Relaxed structures: I-42d SiO2(101) on P-3m1 HfSe2(0001)

4 cells of SiO2(101) on 7 of HfSe2(0001), with [1-1-1] along [5-4-10]; the film is strained by +1.7% and −2.0% in the plane and +0.3% along its normal. The learned potential PET-MAD placed the film on the substrate, for up to three pairs of terminations. DFT then relaxed up to 6 Å on each side of the interface, with the rest of the substrate held and the rest of the film rigid, and the same atoms of each slab alone.

The interface (28 Hf, 80 O, 56 Se and 40 Si atoms), relaxed in r2SCAN+rVV10:
204
Lattice="-1.8774 9.7552 0 -7.5095 -6.5034 0 0 0 57.6" pbc="T T F"
Se -7.512 -2.169 6.629
Se -3.757 -2.169 6.629
Se -5.635 1.083 6.629
Se -1.88 1.083 6.629
Se -7.512 4.334 6.629
Se -3.757 4.334 6.629
Se -1.88 7.586 6.629
Hf -5.636 -3.258 8.183
Hf -7.514 -0.006 8.183
Hf -3.759 -0.006 8.183
Hf -5.636 3.245 8.183
Hf -1.882 3.245 8.183
Hf -3.759 6.497 8.183
Hf -1.882 9.749 8.183
Se -7.511 -4.334 9.734
Se -5.634 -1.082 9.734
Se -1.879 -1.082 9.734
Se -7.511 2.17 9.734
Se -3.756 2.17 9.734
Se -5.634 5.422 9.734
Se -1.879 5.422 9.734
Se -7.51 -2.168 12.841
Se -3.755 -2.168 12.841
Se -5.632 1.084 12.841
Se -1.877 1.084 12.841
Se -7.51 4.336 12.841
Se -3.755 4.336 12.841
Se -1.877 7.587 12.841
Hf -5.632 -3.252 14.396
Hf -7.51 0 14.396
Hf -3.755 0 14.396
Hf 0 0 14.396
Hf -5.632 3.252 14.396
Hf -1.877 3.252 14.396
Hf -3.755 6.503 14.396
Se -7.51 -4.336 15.951
Se -5.632 -1.084 15.951
Se -1.877 -1.084 15.951
Se -7.51 2.168 15.951
Se -3.755 2.168 15.951
Se -5.632 5.42 15.951
Se -1.877 5.42 15.951
Se -7.51 -2.168 19.031
Se -3.755 -2.168 19.031
Se -5.632 1.084 19.031
Se -1.877 1.084 19.031
Se -7.51 4.336 19.031
Se -3.755 4.336 19.031
Se -1.877 7.587 19.031
Hf -5.632 -3.252 20.586
Hf -7.51 0 20.586
Hf -3.755 0 20.586
Hf 0 0 20.586
Hf -5.632 3.252 20.586
Hf -1.877 3.252 20.586
Hf -3.755 6.503 20.586
Se -7.51 -4.336 22.141
Se -5.632 -1.084 22.141
Se -1.877 -1.084 22.141
Se -7.51 2.168 22.141
Se -3.755 2.168 22.141
Se -5.632 5.42 22.141
Se -1.877 5.42 22.141
Se -3.635 -2.218 25.074
Se -7.644 4.213 25.2
Se -3.79 4.371 25.198
Se -5.909 0.993 25.322
Se -1.724 1.075 25.279
Se -7.589 -2.018 25.435
Se -1.828 7.556 25.653
Hf -5.564 -3.281 26.479
Hf -3.835 0.07 26.491
Hf -5.689 3.208 26.708
Hf -1.967 3.284 26.761
Hf -3.834 6.396 26.865
Hf -1.889 9.715 26.987
Hf -7.528 -0.034 27.627
Se -5.277 -1.328 28.077
Se -3.838 2.099 28.139
Se -5.739 5.39 28.284
Se -7.441 -4.207 28.447
Se -7.464 2.496 28.541
Se -2.204 5.234 28.507
Se -2.062 -1.025 28.581
O -7.228 -0.14 29.592
O -3.892 3.461 30.268
Si -3.134 -0.281 30.717
O -4.74 -0.17 30.72
Si -7.261 -3.549 30.767
O -6.264 -2.293 30.842
Si -6.305 -0.655 30.797
O -2.453 1.149 30.821
O -1.256 3.405 30.977
Si -2.787 2.771 31.094
O -6.705 -4.695 31.775
O -2.68 -1.318 31.87
O -6.961 -0.107 32.157
O -3.075 2.803 32.685
Si -6.647 -4.586 33.42
Si -2.613 -1.331 33.51
Si -6.859 0.503 33.64
O -7.38 -3.187 33.735
O -5.399 1.147 33.816
O -4.546 4.797 33.755
O -7.908 1.698 33.863
Si -3.307 3.791 33.91
O -3.005 0.146 34.037
O -2.99 8.096 33.98
O -7.41 -5.837 34.092
O -3.571 -2.481 34.135
O -7.054 5.214 34.058
O -2.03 4.752 34.157
Si -9.201 2.363 34.54
Si -5.603 5.706 34.549
Si -8.049 -2.066 34.674
O -7.166 -0.71 34.685
Si -4.068 1.159 34.718
O -3.554 2.666 35.068
O -8.23 -2.682 36.149
O -4.475 0.57 36.149
O -9.169 2.195 36.149
O -5.414 5.447 36.149
Si -7.787 -2.419 37.676
Si -4.033 0.832 37.676
Si -8.726 2.458 37.676
Si -4.971 5.71 37.676
O -6.176 -2.406 37.77
O -2.421 0.846 37.77
O -7.115 2.471 37.77
O -3.36 5.723 37.77
O -7.357 -5.857 38.186
O -3.603 -2.605 38.186
O -8.296 -0.98 38.186
O -4.541 2.272 38.186
O -4.712 -0.304 38.601
O -0.957 2.948 38.601
O -5.651 4.574 38.601
O -1.896 7.826 38.601
Si -4.955 -1.896 38.695
Si -1.2 1.355 38.695
Si -5.894 2.981 38.695
Si -2.139 6.233 38.695
O -5.28 -2.295 40.222
O -1.525 0.956 40.222
O -6.218 2.582 40.222
O -2.464 5.834 40.222
Si -4.837 -2.033 41.749
Si -1.082 1.219 41.749
Si -5.776 2.845 41.749
Si -2.021 6.097 41.749
O -6.98 -5.271 41.843
O -3.226 -2.019 41.843
O -7.919 -0.393 41.843
O -4.164 2.858 41.843
O -5.346 -0.593 42.259
O -1.591 2.659 42.259
O -6.284 4.285 42.259
O -2.53 7.536 42.259
O -5.516 -3.169 42.674
O -1.762 0.083 42.674
O -6.455 1.709 42.674
O -2.7 4.961 42.674
Si -5.759 -4.761 42.768
Si -2.004 -1.51 42.768
Si -6.698 0.116 42.768
Si -2.943 3.368 42.768
O -6.084 -5.16 44.296
O -2.329 -1.909 44.296
O -7.023 -0.283 44.296
O -3.268 2.969 44.296
Si -6.584 0.284 45.737
Si -2.829 3.536 45.737
Si -5.786 -4.725 45.817
Si -2.031 -1.473 45.817
O -5.002 0.47 45.906
O -1.247 3.722 45.906
O -7.224 1.729 46.027
O -3.469 4.981 46.027
O -6.066 5.051 45.974
O -2.311 8.303 45.974
O -6.25 -3.212 46.143
O -2.495 0.04 46.143
Si -7.475 -2.435 46.847
Si -3.72 0.817 46.847
Si -8.534 2.319 46.759
O -8.379 3.928 46.793
Si -4.779 5.571 46.759
O -4.624 7.18 46.793
O -7.192 -0.769 46.868
O -3.438 2.483 46.868
O -8.638 1.561 48.227
O -4.883 4.813 48.227
O -7.617 -2.922 48.351
O -3.863 0.33 48.351
Si -7.537 0.581 48.848
Si -3.782 3.833 48.848
O -6.157 1.313 48.9
O -2.402 4.565 48.9
O -7.837 -0.725 49.638
O -4.082 2.527 49.638
Si -4.668 0.957 49.659
Si -0.913 4.209 49.659
O -4.79 0.195 50.965
O -1.036 3.446 50.965

The strained slab of I-42d SiO2(101) alone (80 O and 40 Si atoms), relaxed in r2SCAN+rVV10:
120
Lattice="-1.8774 9.7552 0 -7.5095 -6.5034 0 0 0 34.56" pbc="T T F"
O -7.576 -0.631 6.641
O -3.784 2.696 6.61
Si -6.795 -0.658 7.927
Si -3.029 2.623 7.908
O -5.103 -0.641 8.002
O -1.342 2.63 8.022
O -6.978 -2.031 8.92
Si -3.961 -0.156 8.932
O -3.249 1.231 8.872
Si -7.733 -3.398 8.987
O -7.106 0.461 9.159
O -3.359 3.712 9.165
O -6.676 -4.517 9.492
O -2.906 -1.261 9.464
O -4.972 0.293 10.679
Si -6.705 0.402 10.675
O -1.206 3.541 10.678
Si -2.953 3.65 10.678
O -6.045 5.275 10.738
O -2.291 8.54 10.736
Si -2.033 -1.242 10.835
Si -5.787 -4.492 10.851
O -7.197 1.721 11.46
O -3.439 4.965 11.471
O -6.209 -3.132 11.637
O -7.326 -0.795 11.586
O -2.466 0.11 11.624
O -3.563 2.447 11.581
O -8.215 4.036 11.728
O -4.465 7.277 11.699
Si -7.597 -2.353 11.804
Si -3.854 0.89 11.797
Si -8.605 2.478 11.755
Si -4.849 5.721 11.754
O -8.244 -2.68 13.243
O -4.489 0.572 13.243
O -9.182 2.198 13.243
O -5.428 5.449 13.243
Si -7.801 -2.417 14.77
Si -4.046 0.835 14.77
Si -8.74 2.46 14.77
Si -4.985 5.712 14.77
O -6.19 -2.404 14.864
O -2.435 0.848 14.864
O -7.128 2.474 14.864
O -3.374 5.726 14.864
O -7.371 -5.855 15.28
O -3.616 -2.603 15.28
O -8.31 -0.977 15.28
O -4.555 2.274 15.28
O -4.726 -0.301 15.695
O -0.971 2.95 15.695
O -5.664 4.576 15.695
O -1.91 7.828 15.695
Si -4.968 -1.894 15.789
Si -1.214 1.358 15.789
Si -5.907 2.983 15.789
Si -2.152 6.235 15.789
O -5.293 -2.293 17.316
O -1.538 0.958 17.316
O -6.232 2.584 17.316
O -2.477 5.836 17.316
Si -4.85 -2.03 18.843
Si -1.096 1.221 18.843
Si -5.789 2.847 18.843
Si -2.034 6.099 18.843
O -6.994 -5.269 18.937
O -3.239 -2.017 18.937
O -7.933 -0.391 18.937
O -4.178 2.86 18.937
O -5.359 -0.591 19.353
O -1.604 2.661 19.353
O -6.298 4.287 19.353
O -2.543 7.539 19.353
O -5.53 -3.166 19.768
O -1.775 0.085 19.768
O -6.469 1.711 19.768
O -2.714 4.963 19.768
Si -5.773 -4.759 19.862
Si -2.018 -1.508 19.862
Si -6.711 0.118 19.862
Si -2.957 3.37 19.862
O -6.097 -5.158 21.39
O -2.343 -1.907 21.39
O -7.036 -0.281 21.39
O -3.281 2.971 21.39
Si -6.597 0.286 22.831
Si -2.843 3.538 22.831
Si -5.8 -4.723 22.911
Si -2.045 -1.471 22.911
O -5.015 0.472 23
O -1.261 3.724 23
O -7.237 1.732 23.121
O -3.483 4.983 23.121
O -6.08 5.054 23.067
O -2.325 8.305 23.067
O -6.264 -3.21 23.236
O -2.509 0.042 23.236
Si -7.489 -2.433 23.941
Si -3.734 0.819 23.941
Si -8.547 2.321 23.853
O -8.392 3.931 23.887
Si -4.793 5.573 23.853
O -4.638 7.182 23.887
O -7.206 -0.767 23.962
O -3.451 2.485 23.962
O -8.652 1.563 25.321
O -4.897 4.815 25.321
O -7.631 -2.919 25.445
O -3.876 0.332 25.445
Si -7.551 0.584 25.942
Si -3.796 3.835 25.942
O -6.171 1.315 25.994
O -2.416 4.567 25.994
O -7.851 -0.723 26.732
O -4.096 2.529 26.732
Si -4.682 0.959 26.753
Si -0.927 4.211 26.753
O -4.804 0.197 28.059
O -1.049 3.449 28.059

The interface (28 Hf, 80 O, 56 Se and 40 Si atoms), relaxed in r2SCAN+rVV10:
204
Lattice="-1.8774 9.7552 0 -7.5095 -6.5034 0 0 0 57.6" pbc="T T F"
Se -7.512 -2.169 7.184
Se -3.757 -2.169 7.184
Se -5.635 1.083 7.184
Se -1.88 1.083 7.184
Se -7.512 4.334 7.184
Se -3.757 4.334 7.184
Se -1.88 7.586 7.184
Hf -5.636 -3.258 8.738
Hf -7.514 -0.006 8.738
Hf -3.759 -0.006 8.738
Hf -5.636 3.245 8.738
Hf -1.882 3.245 8.738
Hf -3.759 6.497 8.738
Hf -1.882 9.749 8.738
Se -7.511 -4.334 10.289
Se -5.634 -1.082 10.289
Se -1.879 -1.082 10.289
Se -7.511 2.17 10.289
Se -3.756 2.17 10.289
Se -5.634 5.422 10.289
Se -1.879 5.422 10.289
Se -7.51 -2.168 13.396
Se -3.755 -2.168 13.396
Se -5.632 1.084 13.396
Se -1.877 1.084 13.396
Se -7.51 4.336 13.396
Se -3.755 4.336 13.396
Se -1.877 7.587 13.396
Hf -5.632 -3.252 14.951
Hf -7.51 0 14.951
Hf -3.755 0 14.951
Hf 0 0 14.951
Hf -5.632 3.252 14.951
Hf -1.877 3.252 14.951
Hf -3.755 6.503 14.951
Se -7.51 -4.336 16.506
Se -5.632 -1.084 16.506
Se -1.877 -1.084 16.506
Se -7.51 2.168 16.506
Se -3.755 2.168 16.506
Se -5.632 5.42 16.506
Se -1.877 5.42 16.506
Se -7.51 -2.168 19.586
Se -3.755 -2.168 19.586
Se -5.632 1.084 19.586
Se -1.877 1.084 19.586
Se -7.51 4.336 19.586
Se -3.755 4.336 19.586
Se -1.877 7.587 19.586
Hf -5.632 -3.252 21.141
Hf -7.51 0 21.141
Hf -3.755 0 21.141
Hf 0 0 21.141
Hf -5.632 3.252 21.141
Hf -1.877 3.252 21.141
Hf -3.755 6.503 21.141
Se -7.51 -4.336 22.696
Se -5.632 -1.084 22.696
Se -1.877 -1.084 22.696
Se -7.51 2.168 22.696
Se -3.755 2.168 22.696
Se -5.632 5.42 22.696
Se -1.877 5.42 22.696
Se -7.459 -2.102 25.644
Se -7.479 4.264 25.583
Se -3.725 4.574 25.803
Se -2.034 1.024 25.902
Se -1.891 7.507 25.912
Se -5.383 0.898 26.166
Se -3.58 -1.978 26.373
Hf -5.614 -3.361 27.099
Hf -0.044 0.069 27.135
Hf -5.522 3.307 27.145
Hf -1.839 3.304 27.161
Hf -7.532 -0.042 27.263
Hf -3.774 6.381 28.032
Hf -3.629 0.135 28.285
Se -7.512 -4.354 28.737
Se -6.063 5.184 28.813
Se -7.395 2.181 28.935
Se -3.701 2.745 28.903
Se -1.5 5.255 28.913
Se -1.381 -1.002 29.038
Se -5.766 -1.441 29.1
O -3.893 6.128 29.991
O -3.534 0.402 30.242
Si -6.254 -2.251 31.315
Si -7.281 2.493 31.264
Si -3.564 5.82 31.51
O -5.605 -3.691 31.605
Si -2.806 0.78 31.622
O -6.572 1.122 31.714
O -7.782 -2.294 31.833
O -1.779 2.035 31.759
O -6.38 3.731 31.769
O -2.912 4.369 31.762
O -8.743 2.671 31.912
O -5.37 -1.163 32.096
O -2.014 -0.541 32.077
O -2.511 6.915 32.054
Si -1.676 3.54 32.355
Si -6.385 5.214 32.445
O -4.934 5.889 32.372
Si -2.56 8.45 32.511
Si -5.462 0.362 32.61
O -4.031 1.097 32.639
O -1.777 3.554 33.986
O -6.748 5.139 34.021
O -5.92 0.262 34.125
O -2.602 8.424 34.108
Si -1.923 4.031 35.537
Si -4.764 -4.099 35.553
Si -0.974 -0.828 35.597
Si -5.703 0.795 35.609
O -3.96 -2.696 35.669
O -0.196 0.573 35.693
O -4.883 2.181 35.678
O -1.145 5.439 35.681
O -6.253 -3.81 36.091
O -2.498 -0.559 36.091
O -7.192 1.067 36.091
O -3.437 4.319 36.091
O -5.047 -0.369 36.506
O -1.292 2.883 36.506
O -5.985 4.509 36.506
O -2.231 7.761 36.506
Si -7.543 -4.627 36.6
Si -3.789 -1.375 36.6
Si -8.482 0.251 36.6
Si -4.727 3.502 36.6
O -7.36 -5.108 38.128
O -3.606 -1.856 38.128
O -8.299 -0.23 38.128
O -4.544 3.022 38.128
Si -7.367 -4.593 39.655
O -6.572 -3.191 39.749
Si -3.612 -1.341 39.655
O -2.818 0.061 39.749
Si -8.305 0.285 39.655
O -7.511 1.687 39.749
Si -4.551 3.536 39.655
O -3.756 4.938 39.749
O -5.113 -1.062 40.165
O -1.358 2.19 40.165
O -6.052 3.816 40.165
O -2.297 7.067 40.165
O -6.722 -5.749 40.58
O -2.968 -2.498 40.58
O -7.661 -0.872 40.58
O -3.906 2.38 40.58
Si -6.403 -1.879 40.674
Si -2.648 1.373 40.674
Si -7.342 2.999 40.674
Si -3.587 6.251 40.674
O -6.22 -2.359 42.201
O -2.465 0.892 42.201
O -7.159 2.518 42.201
O -3.404 5.77 42.201
Si -6.226 -1.844 43.728
Si -2.471 1.407 43.728
Si -7.165 3.033 43.728
Si -3.41 6.285 43.728
O -5.432 -0.442 43.822
O -1.677 2.809 43.822
O -6.371 4.435 43.822
O -2.616 7.687 43.822
O -7.727 -1.565 44.238
O -3.973 1.687 44.238
O -8.666 3.313 44.238
O -4.911 6.564 44.238
O -5.582 -3.001 44.653
O -1.827 0.251 44.653
Si -5.263 0.87 44.747
O -6.521 1.877 44.653
Si -1.508 4.122 44.747
O -2.766 5.128 44.653
Si -6.201 5.748 44.747
Si -2.447 8.999 44.747
O -5.149 0.382 46.28
O -1.317 3.657 46.298
O -6.088 5.259 46.28
O -2.256 8.535 46.298
Si -5.103 0.897 47.812
Si -1.609 4.127 47.81
Si -6.042 5.774 47.812
Si -2.548 9.005 47.81
O -3.5 -2.541 47.892
O -4.439 2.336 47.892
O -7.211 -5.941 48.084
O -8.15 -1.063 48.084
O -5.782 -3.681 48.236
O -2.14 -0.398 48.202
O -6.721 1.196 48.236
O -3.079 4.48 48.202
Si -7.146 -4.405 48.345
Si -8.084 0.473 48.345
O -0.917 2.926 48.713
O -1.855 7.803 48.713
O -4.638 -0.295 48.756
O -5.577 4.583 48.756
Si -3.34 -1.293 48.999
Si -4.279 3.584 48.999
O -2.983 -1.741 50.422
O -3.921 3.136 50.422

The strained slab of I-42d SiO2(101) alone (80 O and 40 Si atoms), relaxed in r2SCAN+rVV10:
120
Lattice="-1.8774 9.7552 0 -7.5095 -6.5034 0 0 0 33.6" pbc="T T F"
O -3.28 -0.4 7.142
O -4.205 4.486 7.144
O -5.773 0.01 8.034
O -6.704 4.879 8.036
O -0.78 -0.546 8.187
O -1.71 4.326 8.188
Si -4.393 -0.807 8.316
Si -2.226 0.18 8.29
Si -5.315 4.078 8.32
Si -3.149 5.066 8.29
O -1.912 1.753 8.424
O -2.818 6.636 8.417
O -4.792 -2.338 8.62
O -5.697 2.545 8.632
Si -5.457 -3.758 9.031
O -7.076 -3.627 8.996
Si -6.385 1.133 9.034
O -8.003 1.29 8.997
Si -1.183 3.056 9.05
Si -2.112 7.948 9.048
O -3.314 -0.268 9.475
O -4.24 4.631 9.477
O -5.873 0.535 10.455
O -1.726 3.377 10.539
O -6.812 5.411 10.454
O -2.661 8.259 10.537
Si -4.754 -4.07 12.032
Si -5.693 0.808 12.033
Si -1.926 4.015 12.013
Si -2.864 8.893 12.013
O -0.213 0.56 12.106
O -1.151 5.438 12.105
O -3.921 -2.702 12.151
O -4.859 2.176 12.152
O -6.251 -3.816 12.54
O -2.496 -0.564 12.54
O -7.19 1.062 12.54
O -3.435 4.314 12.54
Si -7.541 -4.632 13.05
Si -3.786 -1.38 13.05
O -5.044 -0.374 12.956
Si -8.48 0.246 13.05
O -1.289 2.878 12.956
Si -4.725 3.497 13.05
O -5.983 4.504 12.956
O -2.228 7.756 12.956
O -7.358 -5.113 14.577
O -3.603 -1.861 14.577
O -8.296 -0.235 14.577
O -4.542 3.016 14.577
Si -7.364 -4.598 16.104
Si -3.609 -1.346 16.104
Si -8.303 0.28 16.104
Si -4.548 3.531 16.104
O -6.57 -3.196 16.198
O -2.815 0.056 16.198
O -7.509 1.682 16.198
O -3.754 4.933 16.198
O -5.111 -1.067 16.614
O -1.356 2.185 16.614
O -6.049 3.811 16.614
O -2.295 7.062 16.614
O -6.72 -5.754 17.029
O -2.965 -2.503 17.029
O -7.659 -0.877 17.029
O -3.904 2.375 17.029
Si -6.401 -1.884 17.123
Si -2.646 1.368 17.123
Si -7.339 2.994 17.123
Si -3.585 6.246 17.123
O -6.218 -2.364 18.651
O -2.463 0.887 18.651
O -7.156 2.513 18.651
O -3.401 5.765 18.651
Si -6.224 -1.849 20.177
Si -2.469 1.402 20.177
Si -7.163 3.028 20.177
Si -3.408 6.28 20.177
O -5.43 -0.447 20.271
O -1.675 2.804 20.271
O -6.368 4.43 20.271
O -2.614 7.682 20.271
O -7.725 -1.57 20.687
O -3.97 1.682 20.687
O -8.664 3.307 20.687
O -4.909 6.559 20.687
O -5.58 -3.006 21.102
O -1.825 0.246 21.102
O -6.518 1.872 21.102
O -2.764 5.123 21.102
Si -5.26 0.865 21.197
Si -1.506 4.117 21.197
Si -6.199 5.743 21.197
Si -2.444 8.994 21.197
O -5.147 0.377 22.729
O -1.315 3.652 22.747
O -6.085 5.254 22.729
O -2.254 8.53 22.747
O -3.498 -2.546 24.341
Si -5.101 0.892 24.261
O -4.437 2.331 24.341
Si -1.607 4.122 24.259
Si -6.039 5.769 24.261
Si -2.546 9 24.259
O -7.209 -5.946 24.533
O -8.148 -1.068 24.533
O -5.779 -3.686 24.685
O -2.137 -0.403 24.651
O -6.718 1.191 24.685
O -3.076 4.475 24.651
Si -7.143 -4.41 24.794
Si -8.082 0.468 24.794
O -4.636 -0.3 25.205
O -0.914 2.921 25.162
O -5.575 4.578 25.205
O -1.853 7.798 25.162
Si -3.338 -1.298 25.448
Si -4.276 3.579 25.448
O -2.98 -1.746 26.871
O -3.919 3.131 26.871
